Relaxed structures from a DFT study of gaseous RhF(CO)3; name: tricarbonylfluororhodium

They can include metastable forms and fragments. An ion may have rearranged or come apart. Learned potentials proposed many of the starting structures.

The neutral form of RhF(CO)3 (3 C, 1 F, 3 O and 1 Rh atoms, singlet), relaxed in ωB97X-D3(BJ):
8
pbc="F F F"
Rh -0.182 -0.098 -0.219
F -1.364 -0.749 -1.631
C 0.94 0.521 1.116
O 1.631 0.902 1.936
C 1.291 -0.99 -1.15
O 2.115 -1.515 -1.708
C -1.754 0.733 0.604
O -2.676 1.196 1.052

The cation of RhF(CO)3 (3 C, 1 F, 3 O and 1 Rh atoms, charge +1, doublet), relaxed in ωB97X-D3(BJ):
8
pbc="F F F"
Rh -0.175 -0.096 -0.204
F -1.335 -0.738 -1.561
C 1.034 0.574 1.206
O 1.721 0.955 2.002
C 1.29 -1.079 -1.197
O 2.051 -1.64 -1.787
C -1.822 0.784 0.58
O -2.763 1.241 0.961

The anion of RhF(CO)3 (3 C, 1 F, 3 O and 1 Rh atoms, charge -1, doublet), relaxed in ωB97X-D3(BJ):
8
pbc="F F F"
Rh -0.176 0.027 -0.342
F -1.322 -0.291 -2.051
C 0.979 0.859 0.825
O 1.684 1.257 1.653
C 1.146 -1.262 -0.912
O 2.036 -1.918 -1.223
C -1.744 0.47 0.697
O -2.602 0.858 1.355
